Relaxed structures from a DFT study of a neutral P atom on As's site in clean GaAs(001)-c(4×4)α

They can include metastable forms and reference structures, such as a clean host or a free molecule. Learned potentials proposed many of the starting structures, and made any amorphous part.

A slab (As58Ga51H12P), relaxed in r2SCAN+rVV10 with the first 28 atoms held:
122
Lattice="11.2954 0 0 0 11.2954 0 0 0 32.5" pbc="T T F"
H 3.413 0.589 6
H 9.061 0.589 6
H 5.058 2.235 6
H 10.706 2.235 6
H 0.589 3.413 6
H 6.237 3.413 6
H 3.413 6.237 6
H 9.061 6.237 6
H 5.058 7.882 6
H 10.706 7.882 6
H 0.589 9.061 6
H 6.237 9.061 6
As 4.236 1.412 6.994
As 9.883 1.412 6.994
As 1.412 4.236 6.994
As 7.06 4.236 6.994
As 4.236 7.06 6.994
As 9.883 7.06 6.994
As 1.412 9.883 6.994
As 7.06 9.883 6.994
Ga 0 0 8.406
Ga 5.648 0 8.406
Ga 2.824 2.824 8.406
Ga 8.472 2.824 8.406
Ga 0 5.648 8.406
Ga 5.648 5.648 8.406
Ga 2.824 8.472 8.406
Ga 8.472 8.472 8.406
As 1.423 1.374 9.815
As 7.071 1.374 9.819
As 4.197 4.247 9.82
As 9.845 4.246 9.815
As 1.423 7.022 9.819
As 7.07 7.021 9.814
As 4.197 9.895 9.815
As 9.846 9.895 9.82
Ga 5.61 2.786 11.202
Ga 11.259 2.787 11.195
Ga 5.609 8.433 11.193
Ga 11.259 8.435 11.202
Ga 2.749 5.575 11.266
Ga 8.397 5.573 11.258
Ga 2.75 11.222 11.26
Ga 8.399 11.223 11.267
As 4.19 1.363 12.62
As 9.843 1.371 12.622
As 4.195 7.018 12.62
As 9.834 7.012 12.617
As 1.342 4.169 12.664
As 6.997 4.173 12.664
As 1.35 9.821 12.666
As 6.991 9.813 12.66
Ga 2.777 2.76 14.05
Ga 8.433 2.77 14.056
Ga 5.591 5.607 14.053
Ga 11.224 5.599 14.053
Ga 2.787 8.416 14.056
Ga 8.422 8.405 14.051
Ga 5.583 11.24 14.053
Ga 11.24 11.257 14.057
As 7.012 1.351 15.446
As 1.358 7.006 15.446
As 9.825 9.831 15.45
As 1.367 1.36 15.477
As 4.18 4.187 15.451
As 9.824 4.191 15.486
As 7.01 7.004 15.477
As 4.184 9.831 15.486
Ga 5.597 2.764 16.846
Ga 11.25 2.777 16.892
Ga 2.758 5.592 16.855
Ga 8.408 5.598 16.909
Ga 5.603 8.414 16.901
Ga 11.246 8.424 16.853
Ga 2.771 11.244 16.9
Ga 8.418 11.24 16.862
As 9.833 1.339 18.278
As 4.2 1.378 18.29
As 1.376 4.197 18.297
As 6.989 4.15 18.288
As 4.153 6.991 18.282
As 9.851 7.026 18.292
As 1.336 9.83 18.285
As 7.023 9.848 18.299
Ga 8.418 2.74 19.688
Ga 2.784 2.78 19.716
Ga 5.515 5.518 19.677
Ga 11.261 5.613 19.709
Ga 2.742 8.416 19.688
Ga 8.477 8.474 19.705
Ga 11.232 11.235 19.724
Ga 5.611 11.263 19.709
As 6.985 6.984 20.94
As 1.368 1.366 21.091
As 9.899 4.107 21.059
As 4.106 9.9 21.059
As 7.032 1.356 21.161
As 4.152 4.153 21.224
As 1.356 7.032 21.161
As 9.86 9.861 21.217
Ga 8.384 5.532 22.275
Ga 5.534 8.385 22.274
Ga 2.749 0.032 22.587
Ga 8.572 0.138 22.646
Ga 5.534 2.635 22.612
Ga 0.034 2.75 22.587
Ga 2.635 5.534 22.613
Ga 0.138 8.573 22.646
As 9.716 7.014 23.722
As 7.013 9.716 23.723
As 7.041 4.2 23.932
As 4.201 7.041 23.929
As 4.15 1.326 24.144
As 1.326 4.15 24.146
As 10.085 1.291 24.186
As 1.29 10.085 24.188
Ga 9.245 3.479 24.626
Ga 6.421 6.42 24.575
Ga 3.479 9.245 24.625
P 8.051 8.051 25.096
As 10.764 5.345 25.273
As 5.344 10.764 25.273

A slab (As58Ga51H12P), relaxed in r2SCAN+rVV10 with the first 28 atoms held:
122
Lattice="11.2954 0 0 0 11.2954 0 0 0 32.5" pbc="T T F"
H 3.413 0.589 6
H 9.061 0.589 6
H 5.058 2.235 6
H 10.706 2.235 6
H 0.589 3.413 6
H 6.237 3.413 6
H 3.413 6.237 6
H 9.061 6.237 6
H 5.058 7.882 6
H 10.706 7.882 6
H 0.589 9.061 6
H 6.237 9.061 6
As 4.236 1.412 6.994
As 9.883 1.412 6.994
As 1.412 4.236 6.994
As 7.06 4.236 6.994
As 4.236 7.06 6.994
As 9.883 7.06 6.994
As 1.412 9.883 6.994
As 7.06 9.883 6.994
Ga 0 0 8.406
Ga 5.648 0 8.406
Ga 2.824 2.824 8.406
Ga 8.472 2.824 8.406
Ga 0 5.648 8.406
Ga 5.648 5.648 8.406
Ga 2.824 8.472 8.406
Ga 8.472 8.472 8.406
As 1.423 1.373 9.816
As 7.071 1.373 9.819
As 4.197 4.246 9.82
As 9.845 4.246 9.815
As 1.423 7.021 9.819
As 7.07 7.02 9.814
As 4.197 9.894 9.815
As 9.845 9.895 9.82
Ga 5.61 2.784 11.201
Ga 11.257 2.786 11.194
Ga 5.609 8.432 11.192
Ga 11.259 8.434 11.202
Ga 2.748 5.574 11.267
Ga 8.396 5.573 11.259
Ga 2.749 11.221 11.261
Ga 8.397 11.222 11.268
As 4.189 1.362 12.621
As 9.842 1.371 12.622
As 4.194 7.018 12.62
As 9.834 7.011 12.617
As 1.34 4.167 12.664
As 6.996 4.172 12.664
As 1.35 9.82 12.667
As 6.989 9.812 12.661
Ga 2.776 2.759 14.05
Ga 8.422 8.407 14.05
Ga 8.432 2.77 14.056
Ga 5.589 5.606 14.053
Ga 11.224 5.598 14.054
Ga 2.787 8.415 14.056
Ga 5.581 11.239 14.054
Ga 11.239 11.256 14.056
As 7.011 1.349 15.446
As 1.358 7.005 15.446
As 1.366 1.359 15.476
As 4.178 4.185 15.452
As 9.824 4.189 15.487
As 7.01 7.004 15.475
As 4.182 9.829 15.489
As 9.824 9.832 15.451
Ga 5.595 2.76 16.845
Ga 11.251 2.775 16.893
Ga 2.756 5.591 16.856
Ga 8.407 5.599 16.907
Ga 5.605 8.411 16.901
Ga 11.246 8.423 16.852
Ga 2.766 11.243 16.902
Ga 8.418 11.241 16.863
As 9.832 1.338 18.281
As 4.197 1.375 18.29
As 1.373 4.197 18.299
As 6.987 4.151 18.282
As 4.155 6.987 18.282
As 9.85 7.026 18.291
As 1.331 9.829 18.289
As 7.025 9.845 18.299
Ga 2.782 2.781 19.714
Ga 8.422 2.751 19.683
Ga 5.517 5.512 19.679
Ga 11.256 5.614 19.711
Ga 2.746 8.416 19.685
Ga 8.482 8.475 19.708
Ga 11.22 11.227 19.732
Ga 5.609 11.256 19.706
As 6.992 6.976 20.936
As 1.361 1.368 21.082
As 7.032 1.363 21.142
As 9.894 4.114 21.068
As 4.109 9.894 21.061
As 4.151 4.146 21.23
As 1.359 7.032 21.155
As 9.852 9.856 21.239
Ga 8.381 5.54 22.294
Ga 5.537 8.365 22.268
Ga 2.747 0.045 22.579
Ga 8.553 0.156 22.645
Ga 5.537 2.62 22.61
Ga 0.032 2.745 22.586
Ga 2.626 5.529 22.609
Ga 0.156 8.572 22.653
As 9.752 7 23.733
As 6.948 9.773 23.713
As 7.032 4.197 23.936
As 4.201 7.031 23.927
As 1.337 4.133 24.144
As 4.183 1.283 24.155
As 10.074 1.294 24.183
As 1.315 10.085 24.189
Ga 9.238 3.48 24.625
Ga 6.399 6.401 24.625
Ga 3.517 9.259 24.579
P 5.306 10.731 25.141
As 8.073 8.109 25.233
As 10.778 5.326 25.278

A slab (As58Ga51H12P), relaxed in r2SCAN+rVV10 with the first 28 atoms held:
122
Lattice="11.2954 0 0 0 11.2954 0 0 0 32.5" pbc="T T F"
H 3.413 0.589 6
H 9.061 0.589 6
H 5.058 2.235 6
H 10.706 2.235 6
H 0.589 3.413 6
H 6.237 3.413 6
H 3.413 6.237 6
H 9.061 6.237 6
H 5.058 7.882 6
H 10.706 7.882 6
H 0.589 9.061 6
H 6.237 9.061 6
As 4.236 1.412 6.994
As 9.883 1.412 6.994
As 1.412 4.236 6.994
As 7.06 4.236 6.994
As 4.236 7.06 6.994
As 9.883 7.06 6.994
As 1.412 9.883 6.994
As 7.06 9.883 6.994
Ga 0 0 8.406
Ga 5.648 0 8.406
Ga 2.824 2.824 8.406
Ga 8.472 2.824 8.406
Ga 0 5.648 8.406
Ga 5.648 5.648 8.406
Ga 2.824 8.472 8.406
Ga 8.472 8.472 8.406
As 1.423 1.374 9.816
As 7.071 1.374 9.819
As 4.197 4.246 9.82
As 9.845 4.246 9.815
As 1.423 7.022 9.819
As 7.07 7.021 9.814
As 4.197 9.894 9.815
As 9.845 9.895 9.82
Ga 5.611 2.785 11.202
Ga 11.258 2.786 11.195
Ga 5.609 8.433 11.193
Ga 11.259 8.435 11.202
Ga 2.749 5.574 11.267
Ga 8.396 5.573 11.258
Ga 2.75 11.222 11.26
Ga 8.398 11.222 11.267
As 4.19 1.363 12.62
As 9.842 1.371 12.622
As 4.194 7.018 12.62
As 9.834 7.011 12.617
As 1.341 4.168 12.664
As 6.997 4.173 12.665
As 1.35 9.821 12.666
As 6.99 9.813 12.661
Ga 8.423 8.405 14.049
Ga 2.777 2.76 14.05
Ga 8.433 2.77 14.057
Ga 5.59 5.607 14.054
Ga 11.223 5.598 14.053
Ga 2.787 8.415 14.056
Ga 5.582 11.241 14.053
Ga 11.24 11.256 14.056
As 7.011 1.351 15.447
As 1.357 7.004 15.446
As 9.825 9.831 15.45
As 1.367 1.359 15.476
As 4.18 4.186 15.452
As 9.825 4.189 15.487
As 7.01 7.005 15.476
As 4.184 9.831 15.486
Ga 5.595 2.762 16.849
Ga 11.252 2.776 16.893
Ga 2.757 5.591 16.855
Ga 8.405 5.597 16.907
Ga 5.605 8.416 16.9
Ga 11.246 8.422 16.852
Ga 2.77 11.243 16.901
Ga 8.418 11.241 16.861
As 9.835 1.336 18.277
As 4.195 1.376 18.293
As 1.379 4.194 18.3
As 6.986 4.151 18.288
As 4.155 6.993 18.277
As 9.848 7.024 18.289
As 1.336 9.827 18.286
As 7.022 9.852 18.3
Ga 8.418 2.738 19.683
Ga 2.785 2.778 19.725
Ga 5.509 5.517 19.676
Ga 11.259 5.613 19.704
Ga 2.748 8.416 19.687
Ga 8.478 8.477 19.701
Ga 11.229 11.228 19.726
Ga 5.608 11.264 19.714
As 6.98 6.989 20.932
As 1.364 1.36 21.093
As 9.902 4.103 21.054
As 4.11 9.896 21.068
As 7.028 1.365 21.157
As 4.155 4.153 21.231
As 1.361 7.027 21.151
As 9.857 9.855 21.222
Ga 8.383 5.538 22.252
Ga 5.533 8.373 22.286
Ga 2.763 0.047 22.591
Ga 8.555 0.134 22.635
Ga 0.027 2.736 22.592
Ga 5.578 2.679 22.636
Ga 2.618 5.521 22.612
Ga 0.151 8.567 22.636
As 9.755 6.98 23.704
As 6.985 9.739 23.726
P 7.068 4.243 23.821
As 4.195 7.015 23.931
As 4.156 1.361 24.144
As 10.033 1.306 24.185
As 1.328 4.119 24.152
As 1.301 10.081 24.181
Ga 9.157 3.487 24.559
Ga 6.404 6.335 24.562
Ga 3.484 9.235 24.621
As 8.071 8.041 25.214
As 10.732 5.295 25.251
As 5.326 10.78 25.27

A slab (As58Ga51H12P), relaxed in r2SCAN+rVV10 with the first 28 atoms held:
122
Lattice="11.2954 0 0 0 11.2954 0 0 0 32.5" pbc="T T F"
H 3.413 0.589 6
H 9.061 0.589 6
H 5.058 2.235 6
H 10.706 2.235 6
H 0.589 3.413 6
H 6.237 3.413 6
H 3.413 6.237 6
H 9.061 6.237 6
H 5.058 7.882 6
H 10.706 7.882 6
H 0.589 9.061 6
H 6.237 9.061 6
As 4.236 1.412 6.994
As 9.883 1.412 6.994
As 1.412 4.236 6.994
As 7.06 4.236 6.994
As 4.236 7.06 6.994
As 9.883 7.06 6.994
As 1.412 9.883 6.994
As 7.06 9.883 6.994
Ga 0 0 8.406
Ga 5.648 0 8.406
Ga 2.824 2.824 8.406
Ga 8.472 2.824 8.406
Ga 0 5.648 8.406
Ga 5.648 5.648 8.406
Ga 2.824 8.472 8.406
Ga 8.472 8.472 8.406
As 1.423 1.373 9.816
As 7.071 1.373 9.819
As 4.197 4.246 9.82
As 9.845 4.246 9.815
As 1.423 7.021 9.819
As 7.07 7.021 9.814
As 4.197 9.895 9.815
As 9.845 9.894 9.82
Ga 5.61 2.784 11.201
Ga 11.258 2.786 11.194
Ga 5.609 8.433 11.192
Ga 11.258 8.433 11.202
Ga 2.748 5.574 11.267
Ga 8.397 5.573 11.259
Ga 2.749 11.221 11.261
Ga 8.398 11.222 11.268
As 4.189 1.362 12.621
As 9.842 1.371 12.622
As 4.194 7.017 12.619
As 9.834 7.011 12.619
As 1.341 4.168 12.664
As 6.996 4.172 12.663
As 1.349 9.819 12.666
As 6.989 9.812 12.661
Ga 2.776 2.76 14.051
Ga 8.432 2.77 14.055
Ga 5.59 5.606 14.053
Ga 11.225 5.598 14.055
Ga 2.786 8.414 14.055
Ga 8.422 8.407 14.051
Ga 5.582 11.24 14.054
Ga 11.239 11.255 14.055
As 7.012 1.351 15.446
As 1.358 7.004 15.448
As 1.365 1.358 15.475
As 4.18 4.186 15.452
As 9.824 4.188 15.487
As 7.009 7.004 15.476
As 4.182 9.829 15.486
As 9.824 9.833 15.452
Ga 5.596 2.762 16.846
Ga 11.247 2.77 16.893
Ga 2.759 5.589 16.857
Ga 8.409 5.601 16.906
Ga 5.6 8.411 16.899
Ga 11.246 8.424 16.854
Ga 2.768 11.243 16.9
Ga 8.417 11.243 16.864
As 9.831 1.336 18.288
As 4.199 1.374 18.289
As 1.374 4.19 18.293
As 6.989 4.154 18.283
As 4.153 6.99 18.286
As 9.85 7.027 18.292
As 1.334 9.83 18.288
As 7.02 9.847 18.294
Ga 2.781 2.775 19.712
Ga 8.418 2.752 19.688
Ga 5.522 5.519 19.678
Ga 11.263 5.61 19.702
Ga 2.743 8.418 19.691
Ga 8.476 8.481 19.703
Ga 11.225 11.222 19.735
Ga 5.609 11.257 19.707
As 6.991 6.988 20.94
As 1.364 1.362 21.09
As 7.031 1.36 21.148
As 9.898 4.119 21.062
As 4.108 9.895 21.066
As 4.151 4.149 21.214
As 1.353 7.028 21.153
As 9.853 9.849 21.235
Ga 8.413 5.574 22.29
Ga 5.543 8.382 22.281
Ga 2.727 0.015 22.591
Ga 8.57 0.158 22.641
Ga 5.522 2.623 22.597
Ga 0.041 2.756 22.581
Ga 2.635 5.53 22.596
Ga 0.086 8.498 22.667
P 9.731 6.973 23.696
As 7.003 9.756 23.713
As 7.034 4.2 23.904
As 4.209 7.029 23.925
As 4.13 1.325 24.139
As 1.322 4.171 24.139
As 10.084 1.312 24.184
As 1.274 10.037 24.18
Ga 9.235 3.5 24.596
Ga 6.415 6.394 24.601
Ga 3.472 9.227 24.619
As 10.736 5.407 25.197
As 8.169 8.052 25.158
As 5.325 10.763 25.27

A slab (As58Ga51H12P), relaxed in r2SCAN+rVV10 with the first 28 atoms held:
122
Lattice="11.2954 0 0 0 11.2954 0 0 0 32.5" pbc="T T F"
H 3.413 0.589 6
H 9.061 0.589 6
H 5.058 2.235 6
H 10.706 2.235 6
H 0.589 3.413 6
H 6.237 3.413 6
H 3.413 6.237 6
H 9.061 6.237 6
H 5.058 7.882 6
H 10.706 7.882 6
H 0.589 9.061 6
H 6.237 9.061 6
As 4.236 1.412 6.994
As 9.883 1.412 6.994
As 1.412 4.236 6.994
As 7.06 4.236 6.994
As 4.236 7.06 6.994
As 9.883 7.06 6.994
As 1.412 9.883 6.994
As 7.06 9.883 6.994
Ga 0 0 8.406
Ga 5.648 0 8.406
Ga 2.824 2.824 8.406
Ga 8.472 2.824 8.406
Ga 0 5.648 8.406
Ga 5.648 5.648 8.406
Ga 2.824 8.472 8.406
Ga 8.472 8.472 8.406
As 1.423 1.373 9.816
As 7.071 1.373 9.819
As 4.197 4.246 9.82
As 9.845 4.246 9.815
As 1.423 7.021 9.819
As 7.07 7.02 9.814
As 4.197 9.894 9.815
As 9.845 9.895 9.82
Ga 5.61 2.785 11.201
Ga 11.257 2.785 11.194
Ga 5.609 8.433 11.192
Ga 11.259 8.434 11.201
Ga 2.748 5.573 11.267
Ga 8.396 5.573 11.259
Ga 2.749 11.221 11.261
Ga 8.398 11.223 11.268
As 4.189 1.362 12.62
As 9.842 1.371 12.623
As 4.194 7.018 12.62
As 9.834 7.011 12.617
As 1.341 4.167 12.664
As 6.996 4.172 12.664
As 1.349 9.82 12.667
As 6.99 9.812 12.661
Ga 8.423 8.406 14.05
Ga 2.776 2.759 14.051
Ga 8.432 2.77 14.057
Ga 5.589 5.606 14.054
Ga 11.224 5.597 14.053
Ga 2.786 8.415 14.056
Ga 5.582 11.241 14.053
Ga 11.239 11.256 14.057
As 7.011 1.35 15.447
As 1.357 7.003 15.446
As 1.366 1.359 15.477
As 4.178 4.185 15.452
As 9.824 4.19 15.487
As 7.011 7.005 15.475
As 4.184 9.83 15.486
As 9.825 9.831 15.451
Ga 5.596 2.762 16.847
Ga 11.247 2.773 16.893
Ga 2.756 5.59 16.856
Ga 8.408 5.601 16.908
Ga 5.604 8.413 16.899
Ga 11.247 8.422 16.852
Ga 2.769 11.242 16.901
Ga 8.416 11.24 16.863
As 9.831 1.335 18.282
As 4.197 1.375 18.29
As 1.37 4.196 18.297
As 6.987 4.154 18.284
As 4.155 6.99 18.279
As 9.848 7.031 18.294
As 1.339 9.822 18.286
As 7.022 9.846 18.301
Ga 8.418 2.749 19.685
Ga 2.779 2.779 19.711
Ga 5.519 5.522 19.676
Ga 11.255 5.616 19.709
Ga 2.752 8.414 19.692
Ga 8.477 8.478 19.714
Ga 11.226 11.218 19.721
Ga 5.608 11.258 19.71
As 6.987 6.984 20.948
As 1.366 1.351 21.075
As 9.897 4.111 21.061
As 4.114 9.894 21.07
As 7.028 1.363 21.151
As 4.15 4.152 21.214
As 1.361 7.027 21.157
As 9.859 9.858 21.237
Ga 8.377 5.531 22.289
Ga 5.551 8.388 22.293
Ga 2.74 0.031 22.587
Ga 8.585 0.178 22.639
Ga 5.519 2.629 22.601
Ga 0.026 2.715 22.571
Ga 2.625 5.516 22.607
Ga 0.152 8.56 22.653
As 9.762 6.969 23.732
As 7.006 9.772 23.733
As 7.019 4.189 23.932
As 4.199 7.032 23.925
As 4.123 1.344 24.141
P 10.03 1.364 24.063
As 1.344 4.094 24.132
As 1.287 10.083 24.191
Ga 9.227 3.441 24.565
Ga 6.398 6.397 24.631
Ga 3.475 9.238 24.618
As 8.097 8.084 25.236
As 10.77 5.267 25.261
As 5.319 10.782 25.27

A slab (As58Ga51H12P), relaxed in r2SCAN+rVV10 with the first 28 atoms held:
122
Lattice="11.2954 0 0 0 11.2954 0 0 0 32.5" pbc="T T F"
H 3.413 0.589 6
H 9.061 0.589 6
H 5.058 2.235 6
H 10.706 2.235 6
H 0.589 3.413 6
H 6.237 3.413 6
H 3.413 6.237 6
H 9.061 6.237 6
H 5.058 7.882 6
H 10.706 7.882 6
H 0.589 9.061 6
H 6.237 9.061 6
As 4.236 1.412 6.994
As 9.883 1.412 6.994
As 1.412 4.236 6.994
As 7.06 4.236 6.994
As 4.236 7.06 6.994
As 9.883 7.06 6.994
As 1.412 9.883 6.994
As 7.06 9.883 6.994
Ga 0 0 8.406
Ga 5.648 0 8.406
Ga 2.824 2.824 8.406
Ga 8.472 2.824 8.406
Ga 0 5.648 8.406
Ga 5.648 5.648 8.406
Ga 2.824 8.472 8.406
Ga 8.472 8.472 8.406
As 1.423 1.373 9.816
As 7.071 1.373 9.819
As 4.197 4.246 9.82
As 9.845 4.246 9.815
As 1.423 7.021 9.819
As 7.07 7.021 9.814
As 4.197 9.894 9.815
As 9.845 9.895 9.82
Ga 5.61 2.784 11.201
Ga 11.258 2.786 11.194
Ga 5.609 8.433 11.192
Ga 11.259 8.434 11.201
Ga 2.748 5.574 11.268
Ga 8.396 5.573 11.259
Ga 2.75 11.221 11.261
Ga 8.398 11.222 11.268
As 4.19 1.362 12.621
As 9.842 1.371 12.622
As 4.194 7.018 12.62
As 9.834 7.011 12.617
As 1.341 4.167 12.664
As 6.996 4.172 12.664
As 1.349 9.82 12.666
As 6.99 9.812 12.661
Ga 2.776 2.759 14.05
Ga 8.432 2.769 14.056
Ga 5.589 5.606 14.053
Ga 11.224 5.598 14.053
Ga 2.786 8.416 14.056
Ga 8.423 8.406 14.05
Ga 5.582 11.24 14.054
Ga 11.239 11.256 14.056
As 7.012 1.35 15.448
As 1.357 7.005 15.446
As 1.366 1.359 15.476
As 4.179 4.185 15.453
As 9.823 4.19 15.486
As 7.01 7.003 15.475
As 4.183 9.83 15.487
As 9.825 9.832 15.451
Ga 5.596 2.762 16.848
Ga 11.248 2.775 16.892
Ga 2.755 5.59 16.855
Ga 8.406 5.598 16.908
Ga 5.604 8.41 16.9
Ga 11.246 8.423 16.853
Ga 2.77 11.244 16.901
Ga 8.419 11.241 16.863
As 9.832 1.339 18.283
As 4.197 1.378 18.291
As 1.369 4.199 18.297
As 6.988 4.152 18.287
As 4.156 6.984 18.28
As 9.848 7.025 18.292
As 1.337 9.827 18.285
As 7.023 9.845 18.297
Ga 8.42 2.748 19.69
Ga 2.78 2.786 19.712
Ga 5.517 5.513 19.683
Ga 11.252 5.614 19.713
Ga 2.748 8.411 19.682
Ga 8.476 8.473 19.706
Ga 11.23 11.228 19.724
Ga 5.612 11.259 19.706
As 6.984 6.983 20.946
As 1.365 1.369 21.082
As 9.895 4.111 21.073
As 4.112 9.89 21.053
As 7.028 1.362 21.152
As 4.146 4.151 21.231
As 1.36 7.03 21.155
As 9.857 9.857 21.22
Ga 8.371 5.533 22.293
Ga 5.54 8.385 22.284
Ga 2.762 0.046 22.568
Ga 8.565 0.147 22.635
Ga 5.508 2.609 22.612
Ga 0.04 2.745 22.592
Ga 2.623 5.532 22.618
Ga 0.149 8.574 22.638
As 9.753 6.993 23.723
As 6.986 9.771 23.714
As 7.011 4.191 23.939
As 4.192 7.052 23.937
P 4.169 1.278 24.012
As 10.072 1.296 24.181
As 1.342 4.13 24.156
As 1.292 10.106 24.17
Ga 9.224 3.478 24.615
Ga 6.392 6.404 24.625
Ga 3.473 9.267 24.606
As 8.082 8.101 25.227
As 5.288 10.884 25.199
As 10.768 5.321 25.271

A slab (As58Ga51H12P), relaxed in r2SCAN+rVV10 with the first 28 atoms held:
122
Lattice="11.2954 0 0 0 11.2954 0 0 0 32.5" pbc="T T F"
H 3.413 0.589 6
H 9.061 0.589 6
H 5.058 2.235 6
H 10.706 2.235 6
H 0.589 3.413 6
H 6.237 3.413 6
H 3.413 6.237 6
H 9.061 6.237 6
H 5.058 7.882 6
H 10.706 7.882 6
H 0.589 9.061 6
H 6.237 9.061 6
As 4.236 1.412 6.994
As 9.883 1.412 6.994
As 1.412 4.236 6.994
As 7.06 4.236 6.994
As 4.236 7.06 6.994
As 9.883 7.06 6.994
As 1.412 9.883 6.994
As 7.06 9.883 6.994
Ga 0 0 8.406
Ga 5.648 0 8.406
Ga 2.824 2.824 8.406
Ga 8.472 2.824 8.406
Ga 0 5.648 8.406
Ga 5.648 5.648 8.406
Ga 2.824 8.472 8.406
Ga 8.472 8.472 8.406
As 1.423 1.373 9.816
As 7.071 1.373 9.818
As 4.197 4.246 9.82
As 9.845 4.246 9.815
As 1.423 7.021 9.818
As 7.07 7.021 9.816
As 4.197 9.895 9.815
As 9.845 9.895 9.82
Ga 5.61 2.785 11.2
Ga 11.257 2.786 11.195
Ga 5.608 8.433 11.194
Ga 11.258 8.434 11.2
Ga 2.749 5.574 11.266
Ga 8.397 5.572 11.26
Ga 2.749 11.221 11.261
Ga 8.397 11.222 11.267
As 4.19 1.363 12.62
As 9.841 1.37 12.621
As 4.192 7.018 12.62
As 9.836 7.011 12.618
As 1.341 4.168 12.664
As 6.996 4.17 12.665
As 1.348 9.819 12.666
As 6.989 9.814 12.662
Ga 2.777 2.76 14.049
Ga 8.422 8.406 14.049
Ga 8.431 2.766 14.057
Ga 5.59 5.607 14.052
Ga 11.227 5.599 14.055
Ga 2.783 8.414 14.057
Ga 5.582 11.244 14.055
Ga 11.238 11.255 14.055
As 1.366 1.359 15.472
As 7.011 1.351 15.456
As 4.18 4.187 15.452
As 9.825 4.188 15.482
As 1.357 7.004 15.456
As 7.01 7.004 15.473
As 4.182 9.831 15.482
As 9.824 9.831 15.45
Ga 5.596 2.77 16.853
Ga 11.249 2.774 16.887
Ga 2.764 5.59 16.862
Ga 8.409 5.596 16.902
Ga 5.602 8.415 16.893
Ga 11.239 8.423 16.859
Ga 2.768 11.243 16.896
Ga 8.417 11.233 16.868
As 9.83 1.339 18.276
As 4.197 1.374 18.285
As 1.371 4.194 18.292
As 6.99 4.164 18.291
As 4.167 6.993 18.284
As 9.838 7.023 18.295
As 1.336 9.827 18.283
As 7.021 9.835 18.302
Ga 8.421 2.75 19.682
Ga 2.785 2.782 19.705
Ga 5.559 5.561 19.698
Ga 11.255 5.612 19.701
Ga 2.753 8.418 19.682
Ga 8.434 8.431 19.726
Ga 11.217 11.219 19.716
Ga 5.609 11.258 19.701
P 6.986 6.984 20.932
As 1.36 1.359 21.072
As 7.03 1.36 21.143
As 9.883 4.127 21.063
As 1.361 7.029 21.143
As 4.126 9.884 21.062
As 4.162 4.163 21.2
As 9.841 9.841 21.211
Ga 8.342 5.582 22.235
Ga 5.584 8.344 22.233
Ga 2.744 0.033 22.576
Ga 8.566 0.144 22.627
Ga 5.52 2.631 22.588
Ga 0.035 2.745 22.575
Ga 2.63 5.519 22.59
Ga 0.145 8.567 22.626
As 9.745 6.995 23.694
As 6.994 9.745 23.695
As 7.025 4.216 23.883
As 4.218 7.026 23.88
As 4.129 1.344 24.13
As 1.344 4.129 24.132
As 10.071 1.294 24.171
As 1.294 10.07 24.173
Ga 9.226 3.482 24.572
Ga 6.401 6.4 24.631
Ga 3.483 9.225 24.572
As 10.763 5.321 25.233
As 8.097 8.097 25.221
As 5.321 10.764 25.233
